Relaxed point defects in KNa3Ga4Te6 (C2/m)

Each is one defect in a periodic cell, named by the atoms that it adds and removes. Nearby atoms may have rearranged, and its site needn't be the most stable one. Unless it was free, the lattice is the bulk crystal's, which may come from another functional.

Na in place of one Te atom (Ga16K4Na13Te23, charge +1), relaxed in r2SCAN+rVV10:
56
Lattice="-6.2702 6.5093 8.7467 -6.2702 -6.5093 8.7467 8.7588 6.5093 8.7409" pbc="T T T"
Na -1.268 1.894 4.311
Te 2.862 2.809 6.283
Te -3.797 -2.612 6.404
Te -0.063 -0.038 6.548
Te -3.763 2.16 6.454
Ga 4.706 4.366 7.485
Ga 0.47 2.438 7.597
Ga -1.882 3.725 7.643
K -2.709 -0.172 8.876
Ga 4.794 4.435 9.888
Ga -6.248 -2.187 9.961
Ga -6.301 2.241 9.976
Ga 1.056 2.155 9.961
Ga -2.431 4.083 10.012
Te 6.135 6.506 10.85
Te -4.882 -4.208 11.007
Te -4.912 4.228 11
Te 2.43 4.224 11.062
Te -1.47 6.363 11.131
Te -5.379 0.017 11.267
Te -1.218 2.105 11.352
Na -3.332 -1.843 12.604
Na -8.126 0.221 12.617
Na 3.589 2.126 13.042
Na -3.769 2.249 13.1
Na -7.523 4.428 13.103
Na 3.934 6.363 13.114
Na -0.008 8.446 13.087
Na 0.096 -0.128 13.189
Na 0.003 4.357 13.163
Na -3.887 6.615 13.208
Na -5.771 -1.026 14.665
Te -6.232 2.292 15.143
Te -2.551 4.353 15.12
Te 1.537 6.43 15.131
Te -2.465 0.129 15.168
Te 1.142 2.269 15.23
Te 0.932 10.529 15.214
Te -9.232 -0.444 15.293
Ga -8.612 1.964 16.293
Ga -1.313 2.281 16.272
Ga 2.57 4.255 16.283
Ga -4.934 4.369 16.272
Ga 2.541 8.605 16.292
K -12.343 -0.086 17.311
K -1.25 6.701 17.34
K -4.93 0.359 17.848
Ga -8.719 2.029 18.704
Ga -1.283 2.213 18.697
Ga -4.851 4.33 18.693
Te -7.277 4.047 19.717
Te -3.863 6.57 19.714
Te -0.02 8.994 19.678
Te 0.145 4.117 19.85
Te -3.538 2.471 20.056
Na -2.493 4.471 22.139

Na in place of one Te atom (Ga16K4Na13Te23, charge +3), relaxed in r2SCAN+rVV10:
56
Lattice="-6.2702 6.5093 8.7467 -6.2702 -6.5093 8.7467 8.7588 6.5093 8.7409" pbc="T T T"
Na -1.205 1.731 4.274
Te 3.23 2.649 6.184
Te -3.81 -2.378 6.39
Te 0.057 -0.151 6.537
Te -3.839 2.294 6.454
Ga 4.87 4.371 7.493
Ga 1.381 1.736 7.732
Ga -2.972 4.319 7.785
K -2.71 -0.09 8.806
Ga 4.825 4.34 9.893
Ga -6.261 -2.208 9.969
Ga -6.312 2.198 9.977
Ga 1.149 2.184 10.089
Ga -2.447 4.294 10.137
Te -4.972 4.246 11.002
Te 6.041 6.431 10.962
Te -4.876 -4.189 11.069
Te -1.258 2.174 11.108
Te 2.453 4.222 11.069
Te -1.379 6.471 11.113
Te -5.338 0.006 11.243
Na -3.309 -1.86 12.54
Na -8.066 0.153 12.727
Na -7.564 4.294 13.029
Na 0.118 -0.086 13.148
Na -3.774 2.227 13.072
Na 3.668 2.151 13.086
Na -0.028 4.359 13.132
Na 3.764 6.418 13.107
Na -3.824 6.519 13.134
Na -0.015 8.555 13.152
Na -5.364 -0.86 14.565
Te -2.38 0.091 15.142
Te -6.354 2.173 15.119
Te -2.561 4.266 15.085
Te 1.421 6.459 15.138
Te -9.825 -0.047 15.212
Te 1.167 2.303 15.163
Te 1.055 10.641 15.245
Ga -4.912 4.158 16.244
Ga -8.75 2.167 16.314
Ga -1.238 2.263 16.281
Ga 2.542 4.305 16.274
Ga 2.441 8.596 16.294
K 2.444 0.067 17.475
K -1.119 6.318 17.5
K -4.841 0.32 17.784
Ga -8.744 2.115 18.724
Ga -1.266 2.169 18.726
Ga -4.851 4.263 18.663
Te -0.048 8.854 19.647
Te -7.26 4.116 19.683
Te -3.845 6.516 19.694
Te -3.551 2.419 20.028
Te 0.186 4.031 19.965
Na -2.618 4.512 22.038

Na in place of one Te atom (Ga16K4Na13Te23, charge -1), relaxed in r2SCAN+rVV10:
56
Lattice="-6.2702 6.5093 8.7467 -6.2702 -6.5093 8.7467 8.7588 6.5093 8.7409" pbc="T T T"
K -0.06 0.027 0.144
Na -1.187 2.073 4.627
Te -3.839 2.37 6.383
Te -3.843 -2.246 6.503
Te 0.135 -0.043 6.51
Ga -2.076 4.475 7.028
Ga 1.193 2.6 7.06
Ga 5.018 4.225 7.537
K -2.632 0.132 8.814
K 1.226 6.526 9.016
Ga 1.219 2.203 9.588
Ga -2.452 4.307 9.575
Ga -6.299 -2.215 10.038
Ga -6.291 2.169 10.016
Ga 4.895 4.393 9.952
Te -1.146 -2.294 10.951
Te -1.114 2.365 10.996
Te -4.855 4.156 10.987
Te 2.553 4.143 11.103
Te -1.517 6.488 11.09
Te 6.073 6.486 11.101
Te -4.906 -4.166 11.176
Te -5.393 -0.058 11.33
Na -8.215 0.143 12.936
Na -3.587 2.076 12.932
Na -0.019 0.067 13.019
Na -3.19 -2.495 13.131
Na -7.385 4.401 13.118
Na -0.018 4.425 13.092
Na -0.016 8.582 13.147
Na 3.663 2.131 13.167
Na -3.835 6.436 13.157
Na 3.769 6.5 13.192
Na -5.73 -1.082 14.53
Te -2.627 4.1 15.138
Te -2.472 -0.098 15.184
Te -6.417 2.128 15.171
Te 1.092 2.296 15.228
Te 1.395 6.473 15.236
Te -10.185 0.089 15.262
Te -2.358 8.557 15.307
Te 1.193 10.724 15.263
Ga -5.039 4.231 16.244
Ga -8.884 2.132 16.272
Ga -1.332 2.125 16.328
Ga 2.494 4.314 16.337
Ga 2.562 8.649 16.313
K -1.172 6.292 17.596
Ga -8.789 2.136 18.702
Ga -4.972 4.302 18.667
Ga -1.327 2.105 18.772
Te -3.945 6.524 19.663
Te 0.011 8.894 19.763
Te -3.704 2.313 19.923
Te 0.084 4.031 19.965
Na -2.642 4.489 21.904

Na in place of one Te atom (Ga16K4Na13Te23, charge -3), relaxed in r2SCAN+rVV10:
56
Lattice="-6.2702 6.5093 8.7467 -6.2702 -6.5093 8.7467 8.7588 6.5093 8.7409" pbc="T T T"
Na -1.22 1.753 4.625
Te -3.852 2.441 6.401
Te -3.919 -2.2 6.638
Te 0.145 -0.108 6.558
Ga 1.223 2.518 7.047
Ga -2 4.49 7.153
Ga 4.841 4.236 7.43
K -2.524 0.218 8.786
K 1.314 6.53 8.86
Ga 1.186 2.231 9.603
Ga -2.546 4.345 9.675
Ga 4.868 4.562 9.869
Ga -6.35 2.299 9.951
Ga -6.379 -2.092 10.162
Te -1.173 -2.276 10.933
Te -4.961 -4.171 11.113
Te -5.209 0.144 11.056
Te -1.134 2.417 11.072
Te 2.546 4.196 11.094
Te -4.968 4.258 11.076
Te -1.482 6.545 11.114
Te 6.09 6.556 11.135
Te -8.329 -2.224 11.955
Na -0.167 0.055 13.019
Na -7.984 0.593 13.016
Na -3.661 2.097 12.98
Na -7.509 4.431 13.101
Na -0.03 4.473 13.148
Na 0.126 8.56 13.093
Na -3.053 -3.082 13.166
Na 3.569 2.161 13.223
Na 3.758 6.541 13.205
Na -3.728 6.276 13.307
Na -5.826 -1.575 14.031
Te -2.874 -0.542 14.714
Te -10.1 0.102 15.236
Te -6.435 2.18 15.191
Te 1.083 2.345 15.161
Te -2.595 3.974 15.181
Te 1.068 10.792 15.15
Te 1.385 6.53 15.292
Te -2.311 8.325 15.583
Ga -8.893 2.169 16.289
Ga -4.967 4.208 16.273
Ga 2.516 8.783 16.267
Ga -1.457 1.677 16.389
Ga 2.354 4.289 16.424
K 2.365 0.046 17.527
K -1.055 5.919 17.811
Ga -8.812 2.156 18.706
Ga -4.968 4.245 18.703
Ga -1.022 2.506 18.777
Te -0.094 8.921 19.589
Te -3.99 6.527 19.68
Te -3.625 2.315 19.904
Na -2.627 4.533 21.857

Ga in place of one K atom (Ga17K3Na12Te24, charge +2), relaxed in r2SCAN+rVV10:
56
Lattice="-6.2702 6.5093 8.7467 -6.2702 -6.5093 8.7467 8.7588 6.5093 8.7409" pbc="T T T"
Na -1.244 2.07 4.345
Te -3.824 -2.285 6.413
Te 0.212 0.001 6.445
Te -3.83 2.294 6.402
Te -0.107 4.207 6.385
Ga 1.267 2.207 7.522
Ga -2.51 4.305 7.518
Ga 5.003 4.362 7.52
Ga -6.268 -6.507 8.746
K 1.244 6.503 8.737
K -2.482 0.004 8.782
Ga -6.314 -2.155 9.959
Ga -6.314 2.16 9.959
Ga 1.225 2.211 9.96
Ga 5.001 4.31 9.964
Ga -2.512 4.365 9.957
Te -5.056 -4.378 10.792
Te -5.059 4.38 10.8
Te 6.315 6.511 10.783
Te -1.404 6.511 11.036
Te -1.181 -2.366 11.115
Te -5.19 0.003 11.095
Te -1.187 2.363 11.106
Te 2.604 4.201 11.108
Na -3.829 -2.128 13.028
Na -3.826 2.14 13.032
Na 3.736 2.068 13.142
Na -7.515 4.439 13.087
Na -3.755 6.508 13.073
Na 3.819 6.512 13.051
Na -7.604 -0.005 13.176
Na -0.025 0.007 13.15
Na 0.046 4.368 13.197
Na 0.049 8.643 13.199
Te -6.384 2.305 15.118
Te -2.594 4.149 15.116
Te 1.409 6.506 15.134
Te -2.6 8.879 15.109
Te -2.376 -0.001 15.189
Te -10.096 -0.001 15.443
Te 1.279 2.13 15.424
Te 1.277 10.89 15.431
Ga -1.267 2.147 16.266
Ga -8.782 2.2 16.262
Ga -5.006 4.296 16.265
Ga 2.534 4.349 16.268
Ga 2.531 8.665 16.267
K -1.299 6.506 17.444
Ga -8.78 2.147 18.705
Ga -1.27 2.204 18.705
Ga -5.047 4.301 18.703
Te -3.675 2.297 19.834
Te 0.046 4.216 19.823
Te -3.992 6.507 19.781
Te 0.045 8.796 19.813
Na -2.544 4.438 21.881

Ga in place of one K atom (Ga17K3Na12Te24, charge -2), relaxed in r2SCAN+rVV10:
56
Lattice="-6.2702 6.5093 8.7467 -6.2702 -6.5093 8.7467 8.7588 6.5093 8.7409" pbc="T T T"
Na -1.307 2.072 4.424
Te -3.862 2.332 6.439
Te -0.079 4.213 6.425
Te -3.856 -2.342 6.463
Te 0.179 -0.018 6.503
Ga 1.301 2.199 7.518
Ga -2.517 4.307 7.548
Ga 5.02 4.422 7.482
K -2.592 0.005 8.762
Ga -6.257 6.496 8.831
K 1.189 6.496 8.791
Ga -6.254 -2.278 9.786
Ga -6.253 2.259 9.777
Ga 1.229 2.199 9.947
Ga 5.012 4.305 9.922
Ga -2.545 4.415 9.984
Te -5.245 -0.008 10.989
Te 6.181 6.495 10.951
Te -4.975 -4.374 11.053
Te -1.178 -2.37 11.077
Te -1.181 2.359 11.085
Te 2.593 4.195 11.085
Te -4.97 4.35 11.058
Te -1.332 6.504 11.106
Na -3.862 -2.139 13.012
Na -0.231 -0.011 12.985
Na -3.864 2.105 13.013
Na -7.574 -0.017 13.084
Na 3.78 2.078 13.121
Na -3.713 6.491 13.149
Na -7.592 4.398 13.151
Na 3.812 6.489 13.175
Na 0.175 4.285 13.323
Na 0.172 8.717 13.324
Te -2.54 4.156 15.142
Te -2.545 8.815 15.142
Te -2.584 -0.021 15.208
Te 1.193 1.713 15.225
Te -6.358 2.273 15.16
Te 1.456 6.486 15.217
Te 1.186 11.282 15.227
Te -9.94 -0.011 15.268
Ga 2.243 8.892 16.038
Ga 2.245 4.091 16.051
Ga -1.247 2.043 16.233
Ga -8.788 2.178 16.297
Ga -4.965 4.274 16.264
K -1.168 6.48 17.471
Ga -8.814 2.082 18.732
Ga -1.259 2.178 18.673
Ga -5.036 4.289 18.693
Te -3.949 6.5 19.737
Te -3.685 2.278 19.823
Te 0.071 4.15 19.829
Te 0.063 8.821 19.803
Na -2.506 4.413 21.857

Ga in place of one K atom (Ga17K3Na12Te24, charge +1, atomic moments summing to 0.7 μB), relaxed in r2SCAN+rVV10:
56
Lattice="-6.2702 6.5093 8.7467 -6.2702 -6.5093 8.7467 8.7588 6.5093 8.7409" pbc="T T T"
Na -1.24 2.068 4.348
Te -3.827 -2.296 6.416
Te -3.831 2.302 6.403
Te -0.094 4.203 6.385
Te 0.183 0.001 6.458
Ga 1.268 2.201 7.524
Ga -2.497 4.312 7.522
Ga 4.999 4.351 7.526
Ga -6.269 -6.508 8.743
K -2.505 0.004 8.782
Ga -6.306 -2.154 9.956
Ga -6.307 2.16 9.955
Ga 1.225 2.206 9.956
Ga 4.989 4.318 9.96
Ga -2.51 4.352 9.952
Te -5.028 -4.326 10.851
Te -5.028 4.326 10.859
Te 6.25 6.513 10.852
Te -1.414 6.511 11.046
Te -1.177 -2.349 11.113
Te -5.198 0.004 11.101
Te -1.183 2.344 11.105
Te 2.59 4.199 11.109
Na -3.827 -2.131 13.037
Na -3.827 2.144 13.036
Na -0.002 0.009 13.149
Na 3.734 2.066 13.142
Na -7.517 4.445 13.084
Na -3.779 6.506 13.078
Na 3.83 6.513 13.059
Na -7.614 -0.006 13.169
Na 0.044 4.367 13.191
Na 0.046 8.641 13.191
Te -6.371 2.31 15.114
Te -2.599 4.163 15.12
Te 1.417 6.507 15.124
Te -2.602 8.859 15.111
Te -2.367 0 15.177
Te -10.029 -0.002 15.374
Te 1.249 2.185 15.368
Te 1.246 10.837 15.375
Ga -8.767 2.191 16.265
Ga -1.268 2.157 16.272
Ga -5.007 4.302 16.268
Ga 2.527 4.351 16.27
Ga 2.525 8.665 16.268
K -1.275 6.505 17.442
K -5.026 -0.003 17.483
Ga -8.78 2.16 18.699
Ga -1.283 2.197 18.703
Ga -5.046 4.307 18.701
Te -3.688 2.301 19.84
Te 0.05 4.207 19.823
Te -3.965 6.508 19.769
Te 0.047 8.804 19.811
Na -2.545 4.441 21.882

Ga in place of one K atom (Ga17K3Na12Te24, charge -1, atomic moments summing to 0.6 μB), relaxed in r2SCAN+rVV10:
56
Lattice="-6.2702 6.5093 8.7467 -6.2702 -6.5093 8.7467 8.7588 6.5093 8.7409" pbc="T T T"
Na -1.27 2.068 4.375
Te -3.844 -2.322 6.428
Te -3.851 2.312 6.405
Te -0.086 4.203 6.403
Te 0.164 -0.016 6.484
Ga 1.279 2.192 7.518
Ga -2.51 4.305 7.533
Ga 5.011 4.366 7.503
K -2.566 0.001 8.763
Ga -6.274 6.496 8.757
K 1.209 6.498 8.764
Ga -6.278 -2.228 9.917
Ga -6.277 2.206 9.916
Ga 1.222 2.196 9.949
Ga 4.99 4.301 9.934
Ga -2.54 4.371 9.963
Te 6.19 6.492 10.923
Te -5.011 -4.37 10.972
Te -5.005 4.344 10.978
Te -1.191 -2.347 11.082
Te -5.212 -0.012 11.054
Te -1.192 2.327 11.082
Te 2.58 4.194 11.094
Te -1.381 6.501 11.07
Na -3.84 -2.161 13.027
Na -3.843 2.124 13.023
Na -7.591 -0.012 13.119
Na -0.091 -0.011 13.097
Na 3.74 2.064 13.13
Na -7.551 4.416 13.111
Na -3.762 6.491 13.104
Na 3.82 6.493 13.111
Na 0.087 4.307 13.225
Na 0.086 8.685 13.228
Te -6.365 2.29 15.136
Te -2.576 4.159 15.123
Te 1.419 6.489 15.137
Te -2.578 8.812 15.125
Te -2.478 -0.021 15.197
Te -9.962 -0.013 15.279
Te 1.219 1.99 15.28
Te 1.221 11.005 15.282
Ga 2.417 4.231 16.211
Ga 2.417 8.757 16.208
Ga -1.259 2.1 16.253
Ga -8.782 2.175 16.282
Ga -4.987 4.285 16.263
K -1.215 6.482 17.445
Ga -8.812 2.12 18.712
Ga -1.279 2.177 18.686
Ga -5.046 4.291 18.695
Te -3.948 6.498 19.741
Te -3.696 2.283 19.832
Te 0.05 4.182 19.827
Te 0.042 8.797 19.81
Na -2.539 4.429 21.862

Ga in place of one Te atom (Ga17K4Na12Te23, charge +1), relaxed in r2SCAN+rVV10:
56
Lattice="-6.2702 6.5093 8.7467 -6.2702 -6.5093 8.7467 8.7588 6.5093 8.7409" pbc="T T T"
Na -1.29 1.693 4.234
Te -3.853 -2.27 6.416
Te -3.808 2.359 6.353
Te 0.134 0.012 6.465
Ga -0.339 3.8 6.612
Ga 1.413 2.226 7.361
Ga -2.556 4.472 7.423
Ga 5.081 4.31 7.486
K -2.605 0.026 8.781
Ga 1.194 2.245 9.837
Ga 4.944 4.27 9.891
Ga -2.516 4.356 9.886
Ga -6.274 -2.181 9.996
Ga -6.249 2.155 9.974
Te -1.18 2.355 11
Te -4.924 4.207 11.031
Te 2.557 4.201 11.019
Te 6.01 6.449 10.985
Te -1.42 6.52 11.014
Te -1.17 -2.297 11.074
Te -4.913 -4.149 11.17
Te -5.246 -0.019 11.178
Na -3.575 -2.132 13.145
Na 0.015 0.009 13.101
Na -7.731 0.122 13.092
Na -3.744 2.092 13.079
Na 3.719 2.135 13.062
Na -7.52 4.393 13.087
Na -0.031 4.454 13.1
Na -3.768 6.464 13.108
Na 3.705 6.525 13.083
Na 0.078 8.618 13.089
Te 1.147 2.348 15.139
Te -2.62 4.178 15.143
Te -2.341 -0.001 15.213
Te -10.01 0.102 15.224
Te -6.398 2.273 15.162
Te 1.415 6.51 15.2
Te -2.434 8.713 15.154
Te 1.24 10.722 15.199
Ga -8.813 2.237 16.307
Ga -1.235 2.213 16.299
Ga -5.017 4.284 16.273
Ga 2.506 4.331 16.296
Ga 2.555 8.662 16.285
K 2.442 0.078 17.549
K -4.953 0.118 17.572
K -1.184 6.348 17.56
Ga -8.808 2.194 18.734
Ga -1.271 2.203 18.736
Ga -5.049 4.365 18.691
Te -3.961 6.579 19.685
Te 0.065 8.818 19.767
Te -3.669 2.403 19.854
Te 0.159 4.08 20.012
Na -2.542 4.525 21.856

Ga in place of one Te atom (Ga17K4Na12Te23, charge +3), relaxed in r2SCAN+rVV10:
56
Lattice="-6.2702 6.5093 8.7467 -6.2702 -6.5093 8.7467 8.7588 6.5093 8.7409" pbc="T T T"
Na -1.237 1.903 4.272
Te -3.864 -2.343 6.274
Te 0.103 0.07 6.574
Te -3.73 2.33 6.559
Ga 5.09 4.404 7.475
Ga 1.656 1.922 7.636
Ga -2.957 4.571 7.662
Ga -0.875 2.877 7.877
K -2.717 -0.377 8.776
Ga -6.267 -2.191 9.912
Ga 5 4.358 9.888
Ga -6.28 2.17 9.974
Ga 1.384 2.268 10.048
Ga -2.566 4.531 10.08
Te -1.242 2.252 10.597
Te -4.995 4.27 11.029
Te 2.58 4.314 11.043
Te 6.039 6.525 11.003
Te -1.325 6.59 11.025
Te -4.89 -4.14 11.116
Te -5.246 -0.003 11.1
Na -3.628 -1.961 12.997
Na -7.686 0.134 12.988
Na 3.698 2.13 12.985
Na 0.127 -0.073 13.122
Na -3.82 2.101 13.055
Na -7.586 4.417 13.062
Na -0.024 4.529 13.07
Na -3.759 6.547 13.1
Na 3.768 6.595 13.109
Na 0.185 8.614 13.146
Te 1.116 2.391 15.002
Te -2.515 8.888 15.03
Te -2.295 0.045 15.104
Te -9.954 0.125 15.13
Te -6.383 2.287 15.088
Te -2.63 4.219 15.066
Te 1.455 6.512 15.152
Te 1.277 10.744 15.205
Ga -1.233 2.236 16.225
Ga -4.999 4.237 16.238
Ga 2.525 4.307 16.212
Ga -8.767 2.267 16.269
Ga 2.481 8.655 16.305
K -4.93 0.099 17.436
K -1.147 6.405 17.448
K 2.391 0.202 17.477
Ga -8.789 2.236 18.703
Ga -1.25 2.23 18.657
Ga -5.039 4.326 18.66
Te -3.877 6.519 19.683
Te 0.032 8.846 19.729
Te -3.637 2.385 19.795
Te 0.151 4.139 19.885
Te -7.368 4.155 19.888
Na -2.462 4.425 21.843

Ga in place of one Te atom (Ga17K4Na12Te23, charge -1), relaxed in r2SCAN+rVV10:
56
Lattice="-6.2702 6.5093 8.7467 -6.2702 -6.5093 8.7467 8.7588 6.5093 8.7409" pbc="T T T"
Na -1.329 1.819 4.326
Ga -0.054 4.294 6.006
Te 0.173 0.04 6.441
Te -3.806 2.352 6.366
Te -3.839 -2.266 6.455
Ga 1.122 2.493 7.367
Ga -2.188 4.333 7.353
Ga 5.023 4.277 7.505
K -2.469 0.083 8.736
K 1.212 6.402 8.812
K -6.238 6.511 8.76
Ga 1.22 2.173 9.818
Ga -2.549 4.324 9.801
Ga -6.278 2.228 9.931
Ga 4.952 4.299 9.932
Ga -6.285 -2.161 9.982
Te -5.169 0.04 10.986
Te -1.457 6.515 11.043
Te 6.081 6.482 10.984
Te -4.942 -4.165 11.106
Te -1.187 -2.289 11.068
Te -1.169 2.359 11.068
Te 2.598 4.141 11.12
Te -4.929 4.197 11.094
Na -3.717 -2.107 13.14
Na -0.063 0.049 13.092
Na -7.541 0.063 13.108
Na -3.734 2.06 13.076
Na -7.481 4.408 13.137
Na -0.009 4.453 13.094
Na -3.757 6.526 13.133
Na 3.748 6.508 13.117
Na -0.077 8.601 13.142
Na 3.779 2.055 13.155
Te 1.17 10.746 15.145
Te -9.916 0.029 15.211
Te -6.356 2.281 15.227
Te 1.143 2.332 15.159
Te -2.607 4.185 15.156
Te 1.403 6.533 15.212
Te -2.546 8.75 15.208
Te -2.405 -0.009 15.251
Ga 2.547 8.734 16.247
Ga -8.816 2.173 16.287
Ga -1.258 2.191 16.296
Ga -5.011 4.344 16.295
Ga 2.495 4.342 16.291
K -1.252 6.437 17.545
Ga -8.804 2.186 18.716
Ga -1.285 2.195 18.727
Ga -5.028 4.351 18.723
Te -3.71 2.296 19.814
Te -3.939 6.516 19.801
Te 0.066 8.82 19.803
Te 0.114 4.125 19.95
Na -2.539 4.466 21.86

Ga in place of one Te atom (Ga17K4Na12Te23, charge -3), relaxed in r2SCAN+rVV10:
56
Lattice="-6.2702 6.5093 8.7467 -6.2702 -6.5093 8.7467 8.7588 6.5093 8.7409" pbc="T T T"
Na -1.201 2.087 4.423
Ga -0.011 -0.004 6.106
Te -3.793 2.282 6.436
Te 3.544 2.279 6.42
Te -3.789 -2.276 6.45
Te -0.071 4.253 6.478
Ga 0.977 1.79 7.392
Ga 4.978 4.237 7.489
Ga -2.464 4.346 7.522
K -2.269 -0.006 8.733
K -6.26 6.507 8.748
K 1.353 6.505 8.744
Ga 1.273 2.253 9.822
Ga 4.964 4.354 9.941
Ga -6.279 -2.157 9.958
Ga -6.273 2.168 9.964
Ga -2.541 4.307 9.958
Te -5.103 0.003 11.018
Te -1.422 6.51 11.003
Te 6.169 6.509 10.995
Te -4.958 -4.189 11.059
Te -1.162 -2.366 11.149
Te -1.165 2.361 11.123
Te -4.954 4.186 11.091
Te 2.597 4.272 11.178
Na -3.747 -2.1 13.147
Na 0.028 0.006 13.083
Na 3.731 2.077 13.086
Na 3.835 6.515 13.118
Na -7.465 -0.003 13.195
Na -3.731 2.097 13.155
Na -7.487 4.422 13.164
Na -0.124 4.447 13.222
Na -3.787 6.508 13.155
Na -0.107 8.578 13.228
Te -9.93 -0.002 15.211
Te -2.245 0.002 15.171
Te -6.348 2.252 15.205
Te 1.212 2.33 15.171
Te -2.737 4.235 15.191
Te 1.415 6.513 15.213
Te 1.206 10.697 15.196
Ga -5.315 4.703 16.133
Ga -1.28 2.276 16.232
Ga -8.733 2.159 16.269
Ga 2.549 4.323 16.272
Ga 2.552 8.696 16.278
K -1.354 6.503 17.463
Ga -5.012 4.269 18.566
Ga -8.803 2.208 18.705
Ga -1.294 2.159 18.682
Te 0.073 4.213 19.837
Te -3.957 6.507 19.783
Te 0.064 8.793 19.809
Te -3.677 2.238 19.889
Na -2.556 4.424 21.831

Ga in place of one Te atom (Ga17K4Na12Te23, charge +2, atomic moments summing to 0.6 μB), relaxed in r2SCAN+rVV10:
56
Lattice="-6.2702 6.5093 8.7467 -6.2702 -6.5093 8.7467 8.7588 6.5093 8.7409" pbc="T T T"
Na -1.264 1.894 4.312
Te -3.876 -2.338 6.32
Te 0.146 0.016 6.525
Te -3.771 2.331 6.514
Ga 1.553 2.033 7.521
Ga 5.067 4.375 7.479
Ga -2.813 4.55 7.584
Ga -0.655 3.263 7.822
K -2.659 -0.254 8.725
K -6.258 -6.402 8.753
Ga -6.288 -2.185 9.932
Ga 4.994 4.358 9.899
Ga 1.528 2.147 9.966
Ga -6.304 2.194 9.978
Ga -2.756 4.591 10.02
Te -1.169 2.369 10.409
Te 2.593 4.26 11.046
Te 6.09 6.511 10.99
Te -4.919 -4.137 11.127
Te -1.098 -2.315 11.083
Te -5.232 0.004 11.071
Te -1.411 6.581 11.052
Te -5.047 4.207 11.214
Na -3.609 -1.963 12.982
Na -7.666 0.144 12.982
Na 3.716 2.113 13.015
Na -0.024 4.473 13.017
Na 0.055 -0.054 13.13
Na -3.752 2.061 13.072
Na -7.616 4.402 13.125
Na -3.782 6.534 13.135
Na 3.788 6.574 13.129
Na 0.146 8.627 13.112
Te 1.134 2.36 15.04
Te -2.516 8.898 14.982
Te -9.922 0.12 15.088
Te -6.377 2.267 15.133
Te -2.588 4.199 15.074
Te -2.336 0.04 15.156
Te 1.423 6.527 15.178
Te 1.245 10.749 15.198
Ga -4.976 4.256 16.221
Ga 2.495 4.321 16.235
Ga -8.779 2.24 16.286
Ga -1.222 2.224 16.25
Ga 2.503 8.68 16.3
K -4.994 0.045 17.482
K -1.253 6.451 17.454
Ga -4.997 4.3 18.65
Ga -8.806 2.245 18.723
Ga -1.246 2.208 18.68
Te 0.007 8.826 19.732
Te -3.649 2.313 19.793
Te -3.889 6.44 19.828
Te 0.121 4.152 19.895
Na -2.482 4.368 21.878

Ga in place of one Te atom (Ga17K4Na12Te23, charge -2, atomic moments summing to 0.4 μB), relaxed in r2SCAN+rVV10:
56
Lattice="-6.2702 6.5093 8.7467 -6.2702 -6.5093 8.7467 8.7588 6.5093 8.7409" pbc="T T T"
Na -1.278 2.004 4.424
Ga -0.006 4.301 6.014
Te -3.835 2.364 6.397
Te -3.841 -2.253 6.467
Te 0.203 0.012 6.464
Ga -2.088 4.348 7.338
Ga 1.093 2.539 7.362
Ga 5.018 4.284 7.523
K -2.457 0.116 8.728
K 1.145 6.309 8.701
K -6.226 6.492 8.763
Ga 1.23 2.155 9.812
Ga -2.564 4.331 9.783
Ga -6.301 2.229 9.932
Ga -6.297 -2.18 9.98
Ga 4.959 4.331 9.958
Te -5.183 0.03 10.971
Te 6.111 6.507 11.028
Te -4.928 -4.182 11.078
Te -1.186 -2.277 11.051
Te -1.167 2.367 11.085
Te -4.955 4.191 11.119
Te 2.599 4.154 11.135
Te -1.46 6.53 11.054
Na -0.058 0.062 13.069
Na -3.74 2.049 13.072
Na -0.011 4.456 13.1
Na -3.765 6.529 13.14
Na -3.748 -2.128 13.155
Na -7.504 0.005 13.15
Na 3.795 2.056 13.158
Na -7.483 4.444 13.156
Na 3.755 6.537 13.154
Na -0.106 8.616 13.153
Te 1.16 10.75 15.147
Te -9.908 0.029 15.212
Te -2.385 -0.021 15.221
Te -6.36 2.299 15.196
Te 1.158 2.317 15.161
Te -2.595 4.159 15.161
Te 1.362 6.516 15.222
Te -2.549 8.756 15.226
Ga 2.534 8.725 16.243
Ga -8.798 2.172 16.267
Ga -1.252 2.156 16.286
Ga -5.015 4.336 16.284
Ga 2.489 4.339 16.292
K -1.289 6.459 17.529
Ga -8.789 2.191 18.693
Ga -1.295 2.171 18.713
Ga -5.014 4.319 18.714
Te -3.729 2.236 19.789
Te -3.922 6.475 19.82
Te 0.051 8.821 19.816
Te 0.058 4.157 19.863
Na -2.528 4.425 21.849

Te in place of one K atom (Ga16K3Na12Te25, charge +1), loosely relaxed in r2SCAN+rVV10:
56
Lattice="-6.2702 6.5093 8.7467 -6.2702 -6.5093 8.7467 8.7588 6.5093 8.7409" pbc="T T T"
Na -1.222 2.074 4.385
Te -3.868 -2.212 6.399
Te -3.837 2.324 6.365
Te 0.179 0.03 6.459
Te -0.146 4.23 6.467
Ga 1.293 2.213 7.555
Ga -2.572 4.29 7.603
Ga 5.02 4.293 7.552
K -2.478 0.025 8.763
Ga -6.386 -2.204 9.85
Ga 1.267 2.216 9.984
Ga 5.031 4.215 9.956
Ga -2.633 4.283 10.024
Ga -6.206 2.137 10.06
Te 6.354 6.463 10.745
Te -5.105 -4.406 10.751
Te -5.155 -0.165 11.025
Te -1.491 6.524 10.956
Te -1.138 2.332 11.055
Te 2.659 4.228 11.113
Te -1.195 -2.341 11.155
Te -4.833 3.916 11.426
Na -0.135 4.658 12.981
Na -7.488 -0.035 13.135
Na 0 0.04 13.13
Na 3.774 2.075 13.133
Na -7.551 4.437 13.094
Na -3.785 6.47 13.091
Na 3.708 6.543 13.092
Na 0.032 8.557 13.077
Na -3.805 -2.042 13.151
Na -3.639 1.852 13.243
Te 1.053 2.592 14.799
Te -6.439 2.283 15.11
Te -2.586 8.85 15.069
Te -2.642 4.18 15.171
Te 1.374 6.673 15.204
Te -2.291 -0.016 15.271
Te -10.135 0.044 15.478
Te 1.323 10.916 15.473
Ga -1.148 2.226 16.201
Ga -5.047 4.294 16.24
Ga 2.425 4.37 16.165
Ga -8.811 2.291 16.267
Ga 2.602 8.714 16.375
K -5.027 0 17.485
Te 2.487 0.003 17.482
K -1.305 6.488 17.464
Ga -1.209 2.219 18.622
Ga -8.8 2.215 18.672
Ga -5.074 4.297 18.669
Te -3.635 2.278 19.757
Te -3.961 6.48 19.767
Te 0.088 8.722 19.83
Te 0.054 4.184 19.864
Na -2.564 4.431 21.844
